Relaxed point defects in Sc5As4Te (Immm)

Each is one defect in a periodic cell, named by the atoms that it adds and removes. Nearby atoms may have rearranged, and its site needn't be the most stable one. Unless it was free, the lattice is the bulk crystal's, which may come from another functional.

One interstitial H atom (As16HSc20Te4), relaxed in r2SCAN with the lattice free:
41
Lattice="7.8362 5.5851 -0.0014 7.8344 -5.5826 -0.0006 1.9596 -2.791 -9.8548" pbc="T T T"
Te 9.809 -5.57 -9.842
Sc 1.957 -2.785 -9.816
Sc 5.897 -2.792 -9.828
Te 5.899 0.005 -9.841
As 3.923 -2.788 -7.859
As 7.859 -2.778 -7.897
As 11.763 -2.779 -7.911
As 15.68 -2.785 -7.872
Sc 7.816 -5.583 -7.654
Sc 11.784 -5.584 -7.639
Sc 7.851 0.019 -7.614
Sc 11.769 0.019 -7.613
Sc 5.913 -2.8 -5.955
Sc 9.812 -2.76 -5.958
Sc 13.694 -2.797 -5.959
As 9.798 -5.505 -5.938
Sc 9.806 2.867 -5.863
As 5.875 -0.014 -5.825
As 9.808 0.027 -5.825
As 13.742 -0.013 -5.827
As 4.022 -2.883 -4.021
As 7.861 -2.825 -4.016
As 11.753 -2.825 -4.015
As 7.752 2.704 -4.026
Sc 7.967 -5.686 -3.906
H 1.967 -1.354 -3.898
Sc 3.808 -0.103 -3.906
Sc 7.835 -0.034 -3.892
Sc 11.779 -0.032 -3.891
Sc 9.803 2.927 -2.336
Sc 5.915 -2.817 -2.21
Sc 9.806 -2.775 -2.221
Sc 5.87 2.769 -2.209
As 5.861 -0.021 -1.972
As 9.809 0.026 -1.971
As 13.751 -0.019 -1.97
As 1.968 0.097 -1.842
Sc 7.843 0.013 -0.029
Sc 11.776 0.003 -0.012
Te 7.866 2.801 -0.008
Te 11.733 2.793 -0.026

One interstitial O atom (As32OSc40Te8), relaxed in r2SCAN with the lattice free:
81
Lattice="0 5.5696 -19.754 7.8459 0.012 19.7575 0 -0.0241 -39.5149" pbc="T T T"
As 1.904 5.486 -53.397
Te 1.895 5.506 -49.393
Sc 0.031 5.551 -47.085
Sc 1.962 2.778 -41.731
Sc -0.001 -0.015 -39.529
Te 0.011 2.778 -39.513
Te 3.931 2.776 -39.509
Sc 1.984 2.774 -37.284
Sc 0.026 -0.014 -35.645
As 3.934 2.765 -35.469
Sc 1.909 2.71 -33.563
As 2.021 5.498 -33.64
Sc 5.885 2.884 -33.402
Sc 4.159 5.359 -31.86
Sc 7.612 5.359 -31.86
Sc 0.037 5.47 -31.859
O 5.885 4.163 -31.729
As 3.678 2.553 -31.6
Sc 5.885 2.954 -29.981
Sc 1.901 2.732 -29.572
Te 2.029 5.518 -29.635
As 3.937 2.784 -27.678
As 7.833 2.784 -27.678
Sc 3.912 0.012 -27.416
Sc 3.893 5.563 -27.327
Sc 1.974 2.79 -25.708
Sc 5.885 2.787 -25.726
As 1.986 0.003 -25.574
As 0.007 2.793 -23.765
As 3.928 2.791 -23.769
As 7.842 2.791 -23.769
Sc 0.002 -0.001 -23.65
Sc 3.937 0.003 -23.658
Sc 1.962 2.79 -21.973
Sc 5.885 2.789 -21.974
As 1.964 -0.001 -21.722
As 5.885 0.001 -21.723
Sc 3.925 -0.003 -19.771
Te 3.913 2.79 -19.756
As 1.947 -0.002 -17.805
As 5.885 -0.001 -17.829
Sc 5.885 2.806 -17.566
Sc 1.94 2.786 -17.527
Sc 3.898 -0.002 -15.888
Sc 0.022 -0.007 -15.822
As 3.926 2.8 -15.774
As 7.844 2.8 -15.774
As 5.885 0.175 -14.161
Sc 2.015 2.722 -13.806
Sc 5.885 2.833 -13.803
Sc 3.888 5.482 -12.101
As 0.246 2.566 -11.843
As 3.965 2.714 -11.838
As 7.805 2.714 -11.838
Sc 5.885 2.889 -9.873
Sc 2.024 2.744 -9.815
Te 5.885 0.138 -9.604
As 3.936 2.817 -7.861
As 7.834 2.817 -7.861
Sc 0.013 0.024 -7.659
Sc 1.95 2.802 -5.95
Sc 5.885 2.815 -5.923
As 1.939 0.015 -5.816
As 5.885 0.012 -5.804
As 3.918 2.805 -4.008
Sc 3.922 0.011 -3.893
Sc 5.885 2.804 -2.217
As 1.961 0.011 -1.964
As 5.885 0.011 -1.961
Sc 3.931 0.011 -0.011
Sc 7.839 0.011 -0.011
Te 7.84 2.8 0.005
As 1.977 0.01 1.952
As 5.885 0.015 1.986
Sc 5.885 2.8 2.246
Sc 3.902 0.005 3.935
As 7.836 2.789 4.046
As 5.885 0.04 5.87
Te 5.885 0.124 9.878
As 5.885 0.027 13.9
Sc 7.833 0.027 15.857

One interstitial B atom (As32BSc40Te8), relaxed in r2SCAN with the lattice free:
81
Lattice="7.8664 0.0358 19.6287 -0.0284 -5.5707 -19.6275 0.003 0.0127 -39.2586" pbc="T T T"
As 1.91 -5.379 -53.058
As -0.005 -2.793 -47.148
As -0.002 -2.794 -43.262
Sc 1.97 -2.781 -41.478
Te 0.013 -2.79 -39.28
Sc 0.011 0 -39.255
Te 3.939 -2.77 -39.246
Sc 1.954 -2.762 -37.054
Sc -0.018 -5.543 -35.352
Sc 3.901 -5.519 -35.395
As -0.008 -2.779 -35.271
As 3.894 -2.723 -35.257
As 1.95 -5.447 -33.443
Sc 5.828 -2.846 -33.338
Sc 1.918 -2.728 -33.331
Sc 3.904 -5.511 -31.623
As -0.012 -2.799 -31.395
As 3.896 -2.728 -31.401
Sc 5.85 -2.786 -29.456
Te 1.943 0.004 -29.47
Sc 1.952 -2.783 -29.433
As 0.006 -2.797 -27.47
As 3.929 -2.781 -27.494
Sc 0.013 -0.004 -27.23
Sc 3.936 0.004 -27.246
Sc 5.898 -2.768 -25.558
Sc 1.965 -2.788 -25.548
As 1.979 -0.001 -25.448
As -0.005 -2.8 -23.621
As 3.929 -2.78 -23.628
Sc 0.007 -0.013 -23.521
Sc 3.943 0.01 -23.522
Sc 1.959 -2.79 -21.836
Sc 5.897 -2.766 -21.85
As 1.972 0 -21.589
As 5.907 0.023 -21.588
Te -0.011 -2.799 -19.603
Te 3.933 -2.779 -19.641
Sc 3.936 0.012 -19.636
As 1.96 0.005 -17.677
As 5.903 0.026 -17.692
Sc 5.927 -2.773 -17.465
Sc 1.989 -2.786 -17.425
Sc 3.914 -5.528 -15.757
As 3.998 -2.751 -15.698
Sc 7.785 0.008 -15.708
As 0.057 -2.814 -15.527
As 5.77 -0.062 -13.829
B 0.404 -3.869 -13.722
Sc 5.91 -2.779 -13.712
Sc 2.273 -2.529 -13.708
Sc 7.838 -5.509 -12.057
Sc 7.747 -0.017 -12.062
Sc 3.923 -5.526 -12.007
As 0.076 -2.82 -11.894
As 4.002 -2.755 -11.707
Sc 2.018 -2.799 -9.793
Sc 5.92 -2.786 -9.782
Te 1.95 -0.008 -9.816
Te 5.899 0.008 -9.791
As 3.936 -2.792 -7.845
Sc 0.006 -0.017 -7.595
Sc 3.933 -0.001 -7.599
Sc 1.954 -2.797 -5.929
Sc 5.897 -2.775 -5.916
As 1.972 -0.007 -5.813
As 5.906 0.016 -5.819
As 3.93 -2.786 -4
Sc 0.006 -0.018 -3.888
Sc 3.943 0.004 -3.889
Sc 5.894 -2.774 -2.209
As 1.975 -0.006 -1.957
As 5.907 0.015 -1.954
Sc 3.935 0.003 0.009
Sc 7.867 0.023 0.003
As 1.951 0.007 1.971
As 5.918 -0.001 1.967
Sc 5.884 -2.789 2.249
As 5.891 -0.006 5.809
Te 5.925 -0.013 9.804
As 5.901 0.007 13.807

One interstitial F atom (As32FSc40Te8), relaxed in r2SCAN with the lattice free:
81
Lattice="-7.8429 -0.0033 19.7456 0 5.5806 19.7447 0 0.0065 -39.4912" pbc="T T T"
Sc -0.124 0.091 -31.881
As -0.011 2.782 -27.674
As -0.003 2.774 -23.772
Sc -1.959 2.775 -21.977
Te -3.929 2.773 -19.76
Sc -1.959 2.757 -17.571
As -3.921 2.762 -15.774
As -1.959 5.422 -14.122
As -5.926 0.037 -13.9
Sc -1.959 2.74 -13.827
Sc -5.845 2.831 -13.811
Sc -3.955 0.063 -12.111
As -3.888 2.842 -11.853
As -0.031 2.842 -11.853
Te -5.933 0.037 -9.887
Sc -1.959 2.714 -9.87
Sc -5.834 2.826 -9.845
Te -1.959 5.463 -9.647
As -3.915 2.76 -7.88
As -0.003 2.76 -7.88
Sc -3.943 5.568 -7.589
Sc -5.892 2.772 -5.96
Sc -1.959 2.762 -5.938
As -1.959 5.562 -5.819
As -3.925 2.769 -4.023
Sc -3.924 5.563 -3.906
Sc -5.881 2.772 -2.231
Sc -1.959 2.769 -2.234
As -5.882 5.563 -1.979
As -1.959 5.563 -1.975
Te -7.833 2.769 -0.015
Te -3.914 2.771 -0.013
Te -0.005 2.771 -0.013
Sc -7.84 5.563 -0.028
Sc -3.915 5.561 -0.024
Sc -0.004 5.561 -0.024
As -5.869 5.563 1.939
As -1.959 5.559 1.963
Sc -5.862 2.774 2.208
Sc -1.959 2.772 2.217
Sc -7.828 5.556 3.848
Sc -3.932 5.567 3.904
As -7.84 2.759 3.971
As -3.909 2.781 4.023
As -0.01 2.781 4.023
As -5.835 0.034 5.845
As -1.959 5.544 5.85
Sc -5.916 2.828 5.934
Sc -1.959 2.738 6.018
Sc -7.807 0.059 7.635
Sc -3.795 0.085 7.61
F -1.959 1.357 7.794
As -4.104 2.955 7.899
Sc -1.959 2.681 9.712
Te -5.828 0.033 9.859
Sc -5.928 2.823 9.901
Te -1.959 5.502 9.856
As -3.907 2.775 11.817
Sc -3.927 5.556 12.085
Sc -7.819 5.565 12.157
Sc -5.869 2.768 13.786
Sc -1.959 2.771 13.775
As -5.86 5.558 13.913
As -1.959 5.558 13.88
As -7.836 2.766 15.722
As -3.916 2.768 15.719
Sc -7.838 5.56 15.839
Sc -3.91 5.558 15.832
Sc -0.008 5.558 15.832
Sc -5.88 2.769 17.514
As -5.88 5.56 17.767
As -1.959 5.558 17.767
Sc -3.921 5.559 19.718
As -5.892 5.56 21.685
As -1.959 5.556 21.663
Sc -5.9 2.77 21.954
Sc -7.829 5.564 23.65
Sc -3.934 5.553 23.593
As -7.658 2.952 27.645
Sc -7.835 5.553 31.83
As -5.901 5.555 33.658

One interstitial Ni atom (As32NiSc40Te8), relaxed in r2SCAN with the lattice free:
81
Lattice="-7.8568 0 19.7104 0 5.5777 19.7104 0 0 -39.4209" pbc="T T T"
Sc -0.011 0.019 -35.49
As -1.963 0.016 -33.565
Sc 0 0.017 -31.782
Te -1.963 0.018 -29.567
Sc -3.928 0.017 -27.352
As -1.963 0.018 -25.559
Sc -3.935 0.018 -23.632
Sc -1.963 2.839 -21.989
As -5.933 0.003 -21.713
As -1.963 0.01 -21.684
Ni -1.963 1.347 -19.715
As -5.933 0.003 -17.717
As -1.963 0.01 -17.745
Sc -1.963 2.839 -17.44
Sc -3.935 0.018 -15.798
As -3.936 2.804 -15.676
As -5.893 0.017 -13.863
As -1.963 0.018 -13.87
Sc -5.898 2.804 -13.752
Sc -1.963 2.806 -13.748
Sc -3.928 0.017 -12.078
As -3.929 2.805 -11.819
Te -5.892 0.016 -9.859
Te -1.963 0.018 -9.862
Sc -5.892 2.805 -9.859
Sc -1.963 2.806 -9.859
As -7.854 2.805 -7.9
As -3.926 2.807 -7.901
As -0.001 2.807 -7.901
Sc -7.856 0.017 -7.641
Sc -3.927 0.017 -7.647
Sc 0 0.017 -7.647
Sc -5.885 2.804 -5.967
Sc -1.963 2.807 -5.963
As -5.891 0.017 -5.856
As -1.963 0.016 -5.864
As -7.848 2.804 -4.043
As -3.92 2.808 -4.032
As -0.007 2.808 -4.032
Sc -7.849 0.018 -3.921
Sc -3.916 0.019 -3.939
Sc -0.011 0.019 -3.939
Sc -5.884 2.792 -2.258
Sc -1.963 2.809 -2.231
As -5.851 0.003 -2.002
As -1.963 0.018 -1.983
Sc -3.889 0.003 -0.004
Sc -0.038 0.003 -0.004
Te -7.797 2.797 -0.004
Te -3.929 2.778 -0.004
Sc -4.111 5.532 -0.004
As -5.851 0.003 1.994
As -1.963 0.018 1.975
Sc -5.884 2.792 2.25
Sc -1.963 2.809 2.222
Sc -7.849 0.018 3.913
Sc -3.916 0.019 3.931
As -7.848 2.804 4.034
As -3.92 2.808 4.024
As -0.007 2.808 4.024
As -5.891 0.017 5.848
Sc -5.885 2.804 5.959
Sc -1.963 2.807 5.954
Sc -7.856 0.017 7.633
Sc -3.927 0.017 7.639
As -7.854 2.805 7.891
As -3.926 2.807 7.893
As -0.001 2.807 7.893
Te -5.892 0.016 9.851
Sc -5.892 2.805 9.851
Sc -1.963 2.806 9.851
As -3.929 2.805 11.811
Sc -5.898 2.804 13.743
Sc -1.963 2.806 13.74
As -5.893 0.017 13.854
As -3.936 2.804 15.667
Sc -5.899 2.792 17.452
Te -7.854 2.778 19.706
Te -3.987 2.797 19.706
Sc -7.673 5.532 19.706
Sc -5.899 2.792 21.96

One interstitial He atom (As32HeSc40Te8), relaxed in r2SCAN with the lattice free:
81
Lattice="-7.8455 0.0001 19.7274 0 5.5799 19.7274 0 -0.0001 -39.4548" pbc="T T T"
Sc -0.011 0.01 -35.528
As -1.97 0.008 -33.598
Sc -0.013 0.008 -31.804
Te -1.97 0.008 -29.588
As -0.009 2.799 -27.627
Sc -3.934 0.009 -27.374
Sc -0.005 0.009 -27.374
As -1.97 0.007 -25.592
As -0.004 2.801 -23.755
Sc -3.934 0.005 -23.663
Sc -0.005 0.005 -23.663
Sc -1.97 2.822 -21.989
As -5.893 0.023 -21.704
Sc -3.988 0.019 -19.725
He -1.97 1.347 -19.725
As -5.893 0.023 -17.745
Sc -1.97 2.822 -17.46
Sc -3.934 0.005 -15.786
Sc -0.005 0.005 -15.786
As -3.935 2.801 -15.695
As -0.004 2.801 -15.695
As -5.895 0.009 -13.867
As -1.97 0.007 -13.858
Sc -5.892 2.799 -13.754
Sc -1.97 2.799 -13.757
Sc -3.934 0.009 -12.075
Sc -0.005 0.009 -12.075
As -3.93 2.799 -11.823
As -0.009 2.799 -11.823
Te -5.892 0.009 -9.861
Te -1.97 0.008 -9.862
Sc -5.892 2.799 -9.861
Sc -1.97 2.798 -9.861
As -3.932 2.798 -7.902
As -0.007 2.798 -7.902
Sc -3.927 0.009 -7.645
Sc -0.013 0.009 -7.645
Sc -5.893 2.799 -5.968
Sc -1.97 2.796 -5.972
As -5.889 0.009 -5.855
As -1.97 0.009 -5.852
As -3.93 2.794 -4.04
As -0.01 2.794 -4.04
Sc -3.928 0.01 -3.922
Sc -0.011 0.01 -3.922
Sc -1.97 2.795 -2.252
Sc -5.874 2.81 -2.245
As -5.891 0.023 -1.977
As -1.97 0.01 -1.969
As -1.97 5.54 -2.049
Sc -7.797 0.019 0.003
Sc -3.928 0.042 0.003
Sc -0.011 0.042 0.003
Te -3.913 2.822 0.003
Te -0.026 2.822 0.003
Te -7.766 2.852 0.003
As -5.891 0.023 1.982
As -1.97 0.01 1.975
As -1.97 5.54 2.054
Sc -5.874 2.809 2.25
Sc -1.97 2.795 2.257
Sc -3.928 0.01 3.927
As -3.93 2.794 4.046
As -0.01 2.794 4.046
As -5.889 0.009 5.861
Sc -5.893 2.799 5.974
Sc -1.97 2.796 5.978
Sc -3.927 0.009 7.65
As -3.933 2.798 7.908
As -0.007 2.798 7.908
Te -5.892 0.009 9.866
Sc -5.892 2.799 9.866
Sc -1.97 2.798 9.866
As -3.93 2.799 11.828
Sc -5.892 2.799 13.759
Sc -1.97 2.8 13.763
As -5.895 0.009 13.872
As -3.935 2.801 15.7
Sc -5.911 2.81 17.482
Te -4.019 2.852 19.73
Sc -5.911 2.81 21.978

One interstitial C atom (As32CSc40Te8), relaxed in r2SCAN with the lattice free:
81
Lattice="-7.8356 -0.0541 19.7866 0 5.5389 19.7712 0 0.1082 -39.5731" pbc="T T T"
As 0 2.845 -27.693
Sc -1.952 2.858 -22.033
As -5.869 0.06 -21.773
As -1.952 0.061 -21.777
Sc -3.894 0.066 -19.831
Sc -0.01 0.066 -19.831
As -5.84 0.071 -17.869
As -1.952 0.071 -17.824
Sc -1.952 2.864 -17.569
Sc -7.764 0.072 -15.964
Sc -3.917 0.066 -15.883
As -3.913 2.866 -15.771
As -1.952 0.08 -13.918
Sc -5.877 2.813 -13.811
Sc -1.952 2.908 -13.726
C -1.952 4.771 -12.766
Sc -0.12 5.529 -12.166
As -3.997 2.709 -11.814
Sc -5.896 2.781 -9.872
Sc -1.952 2.782 -9.864
Te -1.952 5.587 -9.778
As -3.914 2.783 -7.911
Sc -3.914 5.586 -7.645
Sc -5.869 2.791 -5.968
Sc -1.952 2.791 -5.967
As -1.952 5.589 -5.85
As -7.828 2.798 -4.037
As -3.911 2.796 -4.038
Sc -3.916 5.593 -3.939
Sc -5.871 2.803 -2.244
Sc -1.952 2.799 -2.245
As -5.87 0.006 -1.987
As -1.952 0.007 -1.994
Sc -3.901 0.011 -0.037
Sc -0.003 0.011 -0.037
Te -7.834 2.808 -0.02
Te -3.914 2.808 -0.024
As -5.9 0.017 1.918
As -1.952 0.015 1.909
Sc -5.876 2.807 2.198
Sc -1.952 2.819 2.191
Sc -3.976 0.018 3.822
Sc -7.822 0.012 3.904
As -7.827 2.812 4.016
As -3.923 2.829 3.983
As -1.952 0.283 5.51
As -5.882 5.559 5.831
Sc -5.863 2.759 5.976
Sc -1.952 2.908 5.964
Sc -3.933 5.553 7.645
As -3.896 2.753 7.913
As -0.008 2.753 7.913
As -7.742 2.654 7.973
Sc -5.843 2.726 9.914
Sc -1.952 2.73 9.897
Te -5.895 5.519 9.895
Te -1.952 5.528 9.88
As -7.826 2.729 11.876
As -3.904 2.737 11.88
Sc -7.825 5.532 12.142
Sc -3.915 5.529 12.108
Sc -5.871 2.736 13.819
Sc -1.952 2.744 13.825
As -5.861 5.535 13.921
As -1.952 5.536 13.905
As -7.828 2.742 15.749
As -3.911 2.744 15.75
Sc -7.823 5.539 15.848
Sc -3.909 5.54 15.846
Sc -5.869 2.749 17.543
Te -7.825 2.754 19.762
Te -3.905 2.754 19.766
Sc -5.863 2.753 21.984
As -7.817 2.774 23.77
As -5.858 5.505 25.617
Sc -3.784 5.42 27.407
Sc -7.806 5.498 27.432
Te -5.845 5.465 29.682
Sc -7.824 5.475 31.895
As -5.879 5.48 33.708
Sc -7.83 5.486 35.632

One interstitial Cl atom (As32ClSc40Te8), relaxed in r2SCAN with the lattice free:
81
Lattice="0 5.5011 -19.871 7.892 0.0659 19.8898 0 -0.1318 -39.7796" pbc="T T T"
As 2.008 5.38 -53.795
Sc 0.006 5.139 -52.057
Cl 0.006 2.909 -50.554
As 0.006 2.673 -47.521
As 0.006 2.665 -43.756
Sc 2 2.66 -41.999
Te 0.006 2.653 -39.836
As 1.975 5.437 -37.809
As 5.934 5.424 -37.807
Sc 1.9 2.645 -37.616
Sc 0.006 -0.115 -35.888
As 3.824 2.645 -35.868
Sc 0.006 5.398 -35.876
Sc 3.956 5.431 -35.88
As 0.006 2.641 -35.743
Sc 5.518 2.665 -33.944
As 2.04 5.401 -33.942
As 5.895 5.446 -33.905
Sc 1.948 2.644 -33.79
Sc 0.006 5.385 -32.245
Sc 3.948 5.454 -32.062
As 0.006 2.628 -31.815
As 3.945 2.691 -31.743
Te 1.997 -0.031 -29.795
Sc 1.918 2.759 -29.789
Sc 5.662 2.765 -29.472
As 0.006 2.744 -27.8
As 3.833 2.745 -27.685
Sc 0.006 -0.053 -27.532
Sc 3.962 -0.04 -27.54
Sc 1.918 2.738 -25.791
Sc 5.911 2.737 -25.772
As 1.984 -0.047 -25.737
As 0.006 2.731 -23.856
As 3.931 2.731 -23.884
Sc 0.006 -0.053 -23.805
Sc 3.952 -0.053 -23.804
Sc 1.975 2.724 -22.081
Sc 5.903 2.726 -22.11
As 1.98 -0.058 -21.859
As 5.923 -0.06 -21.858
Sc 0.006 -0.06 -19.89
Sc 3.951 -0.065 -19.904
Te 0.006 2.718 -19.857
Te 3.954 2.719 -19.876
Sc 0.006 5.497 -19.875
As 1.969 5.49 -17.917
As 5.929 5.503 -17.919
Sc 1.988 2.712 -17.655
Sc 6.003 2.711 -17.726
As 4.08 2.711 -15.978
Sc 3.947 5.497 -15.99
As 0.006 2.707 -15.814
Sc 2.386 2.731 -14.054
As 5.864 5.467 -14.052
Sc 5.955 2.71 -13.9
As 0.006 2.591 -13.23
Sc 3.955 5.52 -12.172
As 3.958 2.756 -11.853
Te 1.924 0.071 -9.975
Te 5.906 0.035 -9.906
Sc 5.985 2.825 -9.899
Sc 2.242 2.831 -9.583
As 4.07 2.811 -7.795
Sc 3.941 0.026 -7.65
Sc 0.006 0.037 -7.648
Sc 1.993 2.803 -5.882
Sc 5.985 2.804 -5.901
As 1.976 0.021 -5.846
As 5.919 0.019 -5.848
As 3.973 2.797 -3.995
Sc 0.006 0.012 -3.911
Sc 3.951 0.013 -3.915
Sc 5.928 2.79 -2.192
As 1.98 0.006 -1.968
As 5.923 0.008 -1.969
Sc 3.952 0.001 -0.015
Te 3.95 2.785 0.013
Sc 5.916 2.778 2.235
Te 5.979 0.137 9.915
As 5.927 0.087 14.044

One interstitial N atom (As32NSc40Te8), relaxed in r2SCAN with the lattice free:
81
Lattice="0 5.5333 -19.7524 7.8307 0.057 19.7686 0 -0.1139 -39.5371" pbc="T T T"
Sc 0.098 5.401 -55.488
As 0.002 2.679 -43.545
Sc 1.959 2.674 -41.754
As 1.958 5.47 -41.497
As 5.874 5.468 -41.502
Sc 3.92 5.463 -39.551
As 1.916 5.459 -37.6
As 5.874 5.46 -37.598
Sc 1.95 2.667 -37.312
Sc 3.82 5.458 -35.719
Sc 0.004 5.462 -35.608
As 3.905 2.65 -35.52
As 5.874 5.148 -34.045
As 1.937 -0.089 -33.674
Sc 5.874 2.526 -33.546
Sc 1.961 2.709 -33.545
As 3.929 2.735 -31.608
As 0.068 2.806 -31.541
Te 1.914 -0.036 -29.655
Sc 1.989 2.758 -29.595
Sc 5.874 2.753 -29.634
As 3.925 2.743 -27.646
As 7.824 2.743 -27.646
As 0.009 2.752 -27.646
Sc 0.009 -0.049 -27.384
Sc 3.907 -0.048 -27.423
Sc 1.96 2.742 -25.707
Sc 5.874 2.737 -25.703
As 1.968 -0.054 -25.608
As 0.002 2.738 -23.778
As 3.916 2.736 -23.777
Sc 0.005 -0.058 -23.681
Sc 3.921 -0.059 -23.685
Sc 1.959 2.731 -21.985
Sc 5.874 2.729 -21.986
As 1.96 5.527 -21.728
As 5.874 5.526 -21.736
Te 0.005 2.725 -19.764
Te 3.922 2.725 -19.761
Te 7.827 2.725 -19.761
Sc 3.942 5.52 -19.785
Sc 7.807 5.52 -19.785
As 2.002 5.516 -17.831
As 5.874 5.514 -17.778
Sc 1.968 2.724 -17.543
Sc 5.874 2.722 -17.524
As 0.013 2.707 -15.751
Sc 3.914 5.518 -15.839
As 3.925 2.713 -15.714
As 7.824 2.713 -15.714
As 1.981 -0.032 -13.906
As 5.874 5.478 -13.875
Sc 1.957 2.766 -13.777
Sc 5.874 2.672 -13.67
N 5.874 0.786 -12.809
Sc 4.076 0.058 -12.17
Sc 7.673 0.058 -12.17
Sc 0.023 -0.014 -12.098
As 3.85 2.863 -11.773
Te 2.005 0.021 -9.887
Te 5.874 0.015 -9.763
Sc 1.929 2.815 -9.827
Sc 5.874 2.819 -9.814
As 3.909 2.809 -7.877
Sc 0.011 0.009 -7.654
Sc 3.909 0.008 -7.615
Sc 1.958 2.799 -5.939
Sc 5.874 2.803 -5.937
As 1.95 0.003 -5.839
As 5.874 0.004 -5.83
As 3.917 2.795 -4.009
Sc 3.913 -0.002 -3.913
Sc 5.874 2.791 -2.216
Te 3.914 2.782 0.005
Sc 7.829 5.577 -0.014
Sc 5.874 2.775 2.225
Sc 3.896 0.043 7.67
As 7.82 2.849 7.929
Te 5.874 0.072 9.896
As 5.874 0.061 13.91
Sc 7.828 0.055 15.852

One interstitial S atom (As32SSc40Te8), relaxed in r2SCAN with the lattice free:
81
Lattice="0 5.4777 -19.8602 7.8828 0.0927 19.8866 0 -0.1854 -39.7732" pbc="T T T"
As 0.002 2.548 -47.75
Sc 0.004 5.334 -47.495
Sc 3.925 5.332 -47.476
As 1.958 5.324 -45.696
Sc 3.932 5.314 -43.794
Sc 1.952 2.527 -42.074
As 1.864 5.308 -41.893
As 5.913 5.31 -41.928
Sc 3.663 5.284 -40.032
S 5.913 4.988 -38.97
As 1.961 5.391 -37.807
Sc 1.965 2.631 -37.524
Sc 0.28 -0.145 -35.668
As 0.05 2.691 -35.65
As 3.935 2.657 -35.71
As 2.062 -0.12 -33.77
Sc 1.98 2.661 -33.723
Sc 5.913 2.667 -33.742
As 0 2.655 -31.786
As 3.951 2.661 -31.79
Te 1.976 -0.137 -29.846
Sc 1.971 2.648 -29.824
Sc 5.913 2.653 -29.829
As 0.003 2.641 -27.861
As 3.941 2.641 -27.863
Sc 0.018 5.425 -27.589
Sc 3.939 5.426 -27.609
Sc 1.972 2.632 -25.919
Sc 5.913 2.631 -25.925
As 1.985 5.417 -25.81
As 5.913 5.418 -25.835
As 0.007 2.625 -23.981
As 3.949 2.622 -23.986
As 7.877 2.622 -23.986
Sc 0.011 5.407 -23.907
Sc 3.997 5.41 -23.902
Sc 7.828 5.41 -23.902
Sc 1.991 2.619 -22.188
Sc 5.913 2.605 -22.179
As 2.079 5.401 -22.006
As 5.913 5.404 -21.899
Sc 0.28 5.377 -20.146
Te 0.059 2.59 -19.958
Te 4.002 2.579 -19.856
Te 7.823 2.579 -19.856
Sc 3.996 5.389 -19.908
Sc 7.83 5.389 -19.908
As 1.982 5.484 -17.92
Sc 1.978 2.723 -17.638
Sc 5.913 2.888 -17.485
As 5.913 0.207 -17.016
Sc 3.663 -0.052 -15.781
As 0.008 2.75 -15.823
As 3.893 2.783 -15.763
As 5.913 -0.026 -13.965
As 1.881 -0.028 -13.884
Sc 1.963 2.754 -13.836
Sc 5.913 2.758 -13.836
Sc 3.947 -0.036 -12.167
Sc 7.879 -0.036 -12.167
As 3.943 2.748 -11.899
Te 1.967 -0.044 -9.96
Te 5.913 -0.042 -9.955
Sc 1.972 2.741 -9.938
Sc 5.913 2.741 -9.943
As 3.94 2.734 -7.975
Sc 1.971 2.725 -6.032
Sc 5.913 2.726 -6.031
As 5.913 5.508 -5.938
As 3.936 2.718 -4.095
Sc 5.913 2.725 -2.297
Te 3.884 2.683 -0.071
As 5.913 0.108 1.967
Sc 5.913 3.039 2.245
Sc 3.961 0.07 3.952
Sc 7.865 0.07 3.952
As 5.913 0.07 5.896
Sc 4.011 0.061 7.754
Sc 7.815 0.061 7.754
As 7.874 2.847 7.984
Te 5.913 0.05 9.978
